Relaxed structures: CuAu(101) on MgTiO3(10−14) (ilmenite structure)

The metal film is strained to fit the substrate, and the learned potential PET-MAD placed it. DFT then relaxed the substrate's upper half and the film's two nearest planes, with the rest of the film rigid.

The interface (36 Au, 36 Cu, 24 Mg, 72 O and 24 Ti atoms), relaxed in r2SCAN+rVV10:
192
Lattice="-3.3125 8.3449 0 -11.8112 -4.1725 0 0 0 30.2331" pbc="T T F"
O -12.745 -1.721 5.5
O -9.912 2.451 5.5
O -7.08 6.624 5.5
O -10.352 -0.049 6.15
O -1.374 -0.049 6.15
O -7.519 4.124 6.15
O -6.463 -0.955 6.184
O -12.608 3.217 6.184
O -3.63 3.217 6.184
Ti -11.407 1.843 6.478
Ti -2.428 1.843 6.478
Ti -8.574 6.015 6.478
Mg -8.418 -0.275 6.618
Mg -14.564 3.898 6.618
Mg -5.585 3.898 6.618
Ti -11.648 -1.131 6.797
Ti -8.815 3.041 6.797
Ti -5.982 7.214 6.797
O -12.727 0.54 7.119
O -3.749 0.54 7.119
Mg -5.741 0.718 7.057
O -9.894 4.713 7.119
Mg -11.886 4.89 7.057
Mg -2.908 4.89 7.057
O -10.54 -2.712 7.176
O -7.707 1.461 7.176
O -4.874 5.633 7.176
O -10.497 2.239 8
O -1.518 2.239 8
O -7.664 6.412 8
O -8.418 -1.578 8.139
O -5.585 2.595 8.139
O -2.752 6.767 8.139
O -11.096 -0.743 8.873
O -2.118 -0.743 8.873
O -6.142 0.107 8.94
O -8.263 3.429 8.873
O -12.287 4.28 8.94
O -3.309 4.28 8.94
Ti -10.104 -2.263 9.178
Mg -13.109 -0.222 9.203
Mg -4.131 -0.222 9.203
Ti -7.271 1.909 9.178
Mg -10.276 3.95 9.203
Ti -4.438 6.082 9.178
Ti -7.402 -1.073 9.631
Mg -10.489 1.04 9.638
Mg -1.51 1.04 9.638
Ti -13.548 3.1 9.631
Ti -4.569 3.1 9.631
Mg -7.656 5.212 9.638
O -11.334 -3.472 9.895
O -8.501 0.7 9.895
O -12.532 1.576 9.95
O -3.553 1.576 9.95
O -5.668 4.873 9.895
O -9.699 5.748 9.95
O -9.06 -1.806 10.678
O -6.227 2.367 10.678
O -3.394 6.539 10.678
O -4.189 -1.39 10.857
O -10.335 2.782 10.857
O -1.357 2.782 10.857
O -6.855 -0.608 11.59
O -10.897 0.281 11.621
O -1.922 0.27 11.627
O -13.002 3.566 11.588
O -4.031 3.556 11.585
O -8.067 4.453 11.626
Mg -8.908 -0.056 11.882
Ti -11.987 2.042 11.922
Ti -3.014 2.034 11.922
Mg -15.054 4.117 11.879
Mg -6.078 4.111 11.891
Ti -9.151 6.215 11.931
Mg -9.086 -2.982 12.324
Ti -12.145 -0.902 12.339
Mg -6.269 1.191 12.324
Ti -9.308 3.26 12.345
Mg -3.426 5.351 12.317
Ti -3.153 -0.923 12.35
O -11.126 -2.438 12.633
O -13.244 0.845 12.6
O -4.271 0.836 12.608
O -10.408 5.032 12.629
O -8.304 1.729 12.655
O -5.464 5.894 12.655
O -4.833 -1.664 13.444
O -10.956 2.527 13.408
O -1.996 2.516 13.411
O -8.895 -1.239 13.513
O -6.09 2.913 13.523
O -3.249 7.089 13.5
O -11.674 -0.475 14.331
O -12.794 4.614 14.349
O -3.83 4.569 14.317
O -2.675 -0.502 14.365
O -6.687 0.425 14.366
O -8.829 3.703 14.35
Mg -4.699 0.169 14.518
Ti -10.63 -2.065 14.612
Mg -10.816 4.362 14.554
Mg -1.853 4.353 14.565
Ti -7.779 2.123 14.656
Ti -4.897 6.278 14.657
Ti -7.995 -0.815 15.039
Mg -11.004 1.264 15.037
Mg -2.04 1.26 15.032
Ti -14.079 3.329 14.98
Ti -5.113 3.32 15.012
Mg -8.128 5.411 15.096
O -12.944 1.94 15.206
O -11.865 -3.192 15.309
O -4.022 1.883 15.264
O -6.121 5.15 15.347
O -6.86 -2.26 15.404
O -9.027 1.007 15.4
O -9.558 -1.476 15.953
O -6.709 2.699 16.013
O -3.725 6.739 16.016
Cu -6.809 -2.333 17.511
Au -2.616 3.888 17.7
Cu -9.617 0.923 17.842
Au -9.942 3.469 17.819
Cu -4.665 -0.53 17.919
Au -12.146 1.572 17.885
Cu -7.361 2.726 17.875
Cu -2.953 6.441 17.854
Cu -11.977 -0.968 18.009
Au -4.79 2.022 18.045
Cu -12.438 4.104 17.984
Cu -5.122 4.603 18.018
Au -7.683 5.281 17.987
Au -11.623 -3.507 18.078
Au -7.117 0.147 18.05
Cu -2.291 1.392 18.053
Au -5.519 7.179 18.062
Au -9.355 -1.666 18.162
Cu -13.298 0.591 20.102
Au -8.499 1.792 20.132
Au -5.735 -1.49 20.198
Cu -0.957 -0.31 20.232
Au -10.757 -0.043 20.185
Au -3.48 0.389 20.23
Cu -5.979 1.081 20.23
Cu -11.016 2.502 20.153
Cu -3.685 2.971 20.188
Au -13.549 3.127 20.168
Au -6.253 3.622 20.195
Cu -8.78 4.307 20.179
Au -11.253 5.04 20.167
Au -3.969 5.497 20.192
Cu -6.517 6.165 20.238
Cu -10.474 -2.634 20.264
Cu -8.241 -0.749 20.28
Au -1.176 2.238 20.275
Au -11.529 -3.664 22.424
Au -9.273 -1.809 22.424
Cu -11.793 -1.114 22.424
Cu -4.495 -0.65 22.424
Au -7.016 0.045 22.424
Cu -9.536 0.74 22.424
Cu -2.239 1.204 22.424
Au -12.057 1.436 22.424
Au -4.759 1.899 22.424
Cu -7.28 2.595 22.424
Au -9.8 3.29 22.424
Au -2.503 3.754 22.424
Cu -12.321 3.986 22.424
Cu -5.023 4.449 22.424
Au -7.544 5.145 22.424
Cu -10.064 5.84 22.424
Cu -2.766 6.304 22.424
Au -5.287 6.999 22.424
Cu -10.104 -3.082 24.64
Cu -7.847 -1.228 24.64
Au -10.368 -0.533 24.64
Au -3.07 -0.069 24.64
Cu -12.889 0.163 24.64
Cu -5.591 0.626 24.64
Au -8.111 1.322 24.64
Au -0.814 1.785 24.64
Cu -10.632 2.017 24.64
Cu -3.334 2.481 24.64
Au -13.153 2.713 24.64
Au -5.855 3.176 24.64
Cu -8.375 3.872 24.64
Au -10.896 4.567 24.64
Au -3.598 5.031 24.64
Cu -6.119 5.726 24.64
Au -8.639 6.421 24.64
Cu -3.862 7.58 24.64

The strained film alone (36 Au and 36 Cu atoms), relaxed in r2SCAN+rVV10:
72
Lattice="-3.3125 8.3449 0 -11.8112 -4.1725 0 0 0 30.2331" pbc="T T F"
Au -11.633 -3.546 17.935
Au -9.374 -1.691 17.94
Au -7.12 0.162 17.937
Au -12.159 1.553 17.936
Au -4.866 2.009 17.936
Au -9.908 3.41 17.932
Au -7.645 5.256 17.936
Au -5.393 7.113 17.934
Cu -6.846 -2.38 17.979
Cu -11.896 -0.994 17.991
Cu -4.604 -0.537 17.983
Cu -9.641 0.861 17.983
Cu -2.347 1.317 17.992
Cu -7.388 2.712 17.986
Au -2.608 3.867 17.961
Cu -12.431 4.104 17.99
Cu -5.133 4.564 17.992
Cu -2.874 6.425 17.99
Cu -10.468 -2.664 20.172
Au -5.69 -1.505 20.224
Cu -8.21 -0.807 20.175
Au -10.73 -0.112 20.229
Au -3.433 0.349 20.23
Cu -13.252 0.582 20.172
Cu -5.956 1.045 20.174
Au -8.474 1.741 20.224
Au -1.175 2.204 20.229
Cu -10.996 2.439 20.173
Cu -3.695 2.902 20.167
Au -13.515 3.13 20.229
Au -6.218 3.594 20.23
Cu -8.74 4.292 20.173
Au -11.259 4.988 20.225
Au -3.961 5.45 20.228
Cu -6.482 6.145 20.171
Cu -4.226 8 20.17
Au -11.529 -3.664 22.424
Au -9.273 -1.809 22.424
Cu -11.793 -1.114 22.424
Cu -4.495 -0.65 22.424
Au -7.016 0.045 22.424
Cu -9.536 0.74 22.424
Cu -2.239 1.204 22.424
Au -12.057 1.436 22.424
Au -4.759 1.899 22.424
Cu -7.28 2.595 22.424
Au -9.8 3.29 22.424
Au -2.503 3.754 22.424
Cu -12.321 3.986 22.424
Cu -5.023 4.449 22.424
Au -7.544 5.145 22.424
Cu -10.064 5.84 22.424
Cu -2.766 6.304 22.424
Au -5.287 6.999 22.424
Cu -10.104 -3.082 24.64
Cu -7.847 -1.228 24.64
Au -10.368 -0.533 24.64
Au -3.07 -0.069 24.64
Cu -12.889 0.163 24.64
Cu -5.591 0.626 24.64
Au -8.111 1.322 24.64
Au -0.814 1.785 24.64
Cu -10.632 2.017 24.64
Cu -3.334 2.481 24.64
Au -13.153 2.713 24.64
Au -5.855 3.176 24.64
Cu -8.375 3.872 24.64
Au -10.896 4.567 24.64
Au -3.598 5.031 24.64
Cu -6.119 5.726 24.64
Au -8.639 6.421 24.64
Cu -3.862 7.58 24.64

The substrate's slab alone (24 Mg, 72 O and 24 Ti atoms), relaxed in r2SCAN+rVV10:
120
Lattice="-3.3125 8.3449 0 -11.8112 -4.1725 0 0 0 30.2331" pbc="T T F"
O -12.745 -1.721 5.5
O -9.912 2.451 5.5
O -7.08 6.624 5.5
O -10.352 -0.049 6.15
O -1.374 -0.049 6.15
O -7.519 4.124 6.15
O -6.463 -0.955 6.184
O -12.608 3.217 6.184
O -3.63 3.217 6.184
Ti -11.407 1.843 6.478
Ti -2.428 1.843 6.478
Ti -8.574 6.015 6.478
Mg -8.418 -0.275 6.618
Mg -14.564 3.898 6.618
Mg -5.585 3.898 6.618
Ti -11.648 -1.131 6.797
Ti -8.815 3.041 6.797
Ti -5.982 7.214 6.797
O -12.727 0.54 7.119
O -3.749 0.54 7.119
Mg -5.741 0.718 7.057
O -9.894 4.713 7.119
Mg -11.886 4.89 7.057
Mg -2.908 4.89 7.057
O -10.54 -2.712 7.176
O -7.707 1.461 7.176
O -4.874 5.633 7.176
O -10.497 2.239 8
O -1.518 2.239 8
O -7.664 6.412 8
O -8.418 -1.578 8.139
O -5.585 2.595 8.139
O -2.752 6.767 8.139
O -11.096 -0.743 8.873
O -2.118 -0.743 8.873
O -6.142 0.107 8.94
O -8.263 3.429 8.873
O -12.287 4.28 8.94
O -3.309 4.28 8.94
Ti -10.104 -2.263 9.178
Mg -13.109 -0.222 9.203
Mg -4.131 -0.222 9.203
Ti -7.271 1.909 9.178
Mg -10.276 3.95 9.203
Ti -4.438 6.082 9.178
Ti -7.402 -1.073 9.631
Mg -10.489 1.04 9.638
Mg -1.51 1.04 9.638
Ti -13.548 3.1 9.631
Ti -4.569 3.1 9.631
Mg -7.656 5.212 9.638
O -11.334 -3.472 9.895
O -8.501 0.7 9.895
O -12.532 1.576 9.95
O -3.553 1.576 9.95
O -5.668 4.873 9.895
O -9.699 5.748 9.95
O -9.06 -1.806 10.678
O -6.227 2.367 10.678
O -3.394 6.539 10.678
O -4.189 -1.39 10.857
O -10.335 2.782 10.857
O -1.357 2.782 10.857
O -6.863 -0.602 11.582
O -10.894 0.275 11.637
O -1.916 0.275 11.637
O -13.008 3.571 11.582
O -4.03 3.571 11.582
O -8.061 4.447 11.637
Mg -8.906 -0.066 11.894
Ti -11.992 2.047 11.901
Ti -3.014 2.047 11.901
Mg -15.052 4.107 11.894
Mg -6.073 4.107 11.894
Ti -9.159 6.219 11.901
Mg -9.119 -2.977 12.328
Mg -6.286 1.196 12.328
Mg -3.453 5.368 12.328
Ti -12.123 -0.934 12.355
Ti -3.145 -0.934 12.355
Ti -9.29 3.238 12.355
O -13.253 0.867 12.592
O -4.274 0.867 12.592
O -10.42 5.039 12.592
O -11.132 -2.456 12.659
O -8.3 1.716 12.659
O -5.467 5.889 12.659
O -4.833 -1.622 13.394
O -10.979 2.551 13.394
O -2 2.551 13.394
O -8.898 -1.266 13.531
O -6.065 2.906 13.531
O -3.232 7.079 13.531
O -11.688 -0.488 14.353
O -2.709 -0.488 14.353
O -6.67 0.432 14.411
O -8.855 3.684 14.353
O -12.816 4.604 14.411
O -3.837 4.604 14.411
Mg -4.677 0.254 14.474
Mg -10.823 4.427 14.474
Mg -1.844 4.427 14.474
Ti -10.582 -2.07 14.734
Ti -7.749 2.103 14.734
Ti -4.916 6.275 14.734
Mg -10.979 1.247 14.913
Mg -2.001 1.247 14.913
Mg -8.146 5.42 14.913
Ti -7.99 -0.871 15.053
Ti -14.136 3.301 15.053
Ti -5.157 3.301 15.053
O -6.789 -2.246 15.347
O -12.934 1.926 15.347
O -3.956 1.926 15.347
O -11.877 -3.151 15.382
O -9.045 1.021 15.382
O -6.212 5.194 15.382
O -9.484 -1.48 16.03
O -6.651 2.693 16.03
O -3.818 6.865 16.03

The strained film alone (36 Au and 36 Cu atoms), relaxed in r2SCAN+rVV10:
72
Lattice="-3.3125 8.3449 0 -11.8112 -4.1725 0 0 0 30.2331" pbc="T T F"
Au -11.364 -3.825 18.271
Au -9.107 -1.971 18.271
Cu -11.634 -1.27 18.34
Cu -4.336 -0.806 18.34
Au -6.851 -0.116 18.271
Cu -9.377 0.585 18.34
Cu -2.079 1.048 18.34
Au -11.892 1.274 18.271
Au -4.594 1.738 18.271
Cu -7.121 2.439 18.34
Au -9.635 3.129 18.271
Au -2.337 3.592 18.271
Cu -12.162 3.83 18.34
Cu -4.864 4.294 18.34
Au -7.379 4.983 18.271
Cu -9.905 5.684 18.34
Cu -2.607 6.148 18.34
Au -5.122 6.838 18.271
Cu -10.143 -3.003 20.51
Cu -7.886 -1.149 20.51
Cu -12.927 0.242 20.51
Cu -5.629 0.706 20.51
Cu -10.67 2.097 20.51
Cu -3.373 2.56 20.51
Cu -8.414 3.951 20.51
Cu -6.157 5.805 20.51
Cu -3.9 7.66 20.51
Au -5.366 -1.842 20.571
Au -10.408 -0.452 20.571
Au -3.11 0.012 20.571
Au -8.151 1.403 20.571
Au -0.853 1.866 20.571
Au -13.192 2.794 20.571
Au -5.894 3.257 20.571
Au -10.935 4.648 20.571
Au -3.638 5.112 20.571
Au -8.965 -2.121 22.76
Cu -11.485 -1.425 22.76
Cu -4.188 -0.961 22.76
Au -6.708 -0.266 22.76
Cu -9.229 0.429 22.76
Cu -1.931 0.893 22.76
Au -11.749 1.125 22.76
Au -4.451 1.588 22.76
Cu -6.972 2.284 22.76
Au -9.493 2.979 22.76
Au -2.195 3.443 22.76
Cu -12.013 3.675 22.76
Cu -4.715 4.138 22.76
Au -14.534 4.37 22.76
Au -7.236 4.834 22.76
Cu -9.757 5.529 22.76
Cu -2.459 5.993 22.76
Au -4.979 6.688 22.76
Cu -9.796 -3.394 24.976
Au -12.317 -2.698 24.976
Cu -7.54 -1.539 24.976
Au -10.06 -0.844 24.976
Au -2.762 -0.38 24.976
Cu -12.581 -0.148 24.976
Cu -5.283 0.315 24.976
Au -7.804 1.011 24.976
Cu -10.324 1.706 24.976
Cu -3.026 2.17 24.976
Au -12.845 2.401 24.976
Au -5.547 2.865 24.976
Cu -8.068 3.561 24.976
Au -10.588 4.256 24.976
Au -3.29 4.72 24.976
Cu -5.811 5.415 24.976
Au -8.332 6.11 24.976
Cu -3.554 7.269 24.976
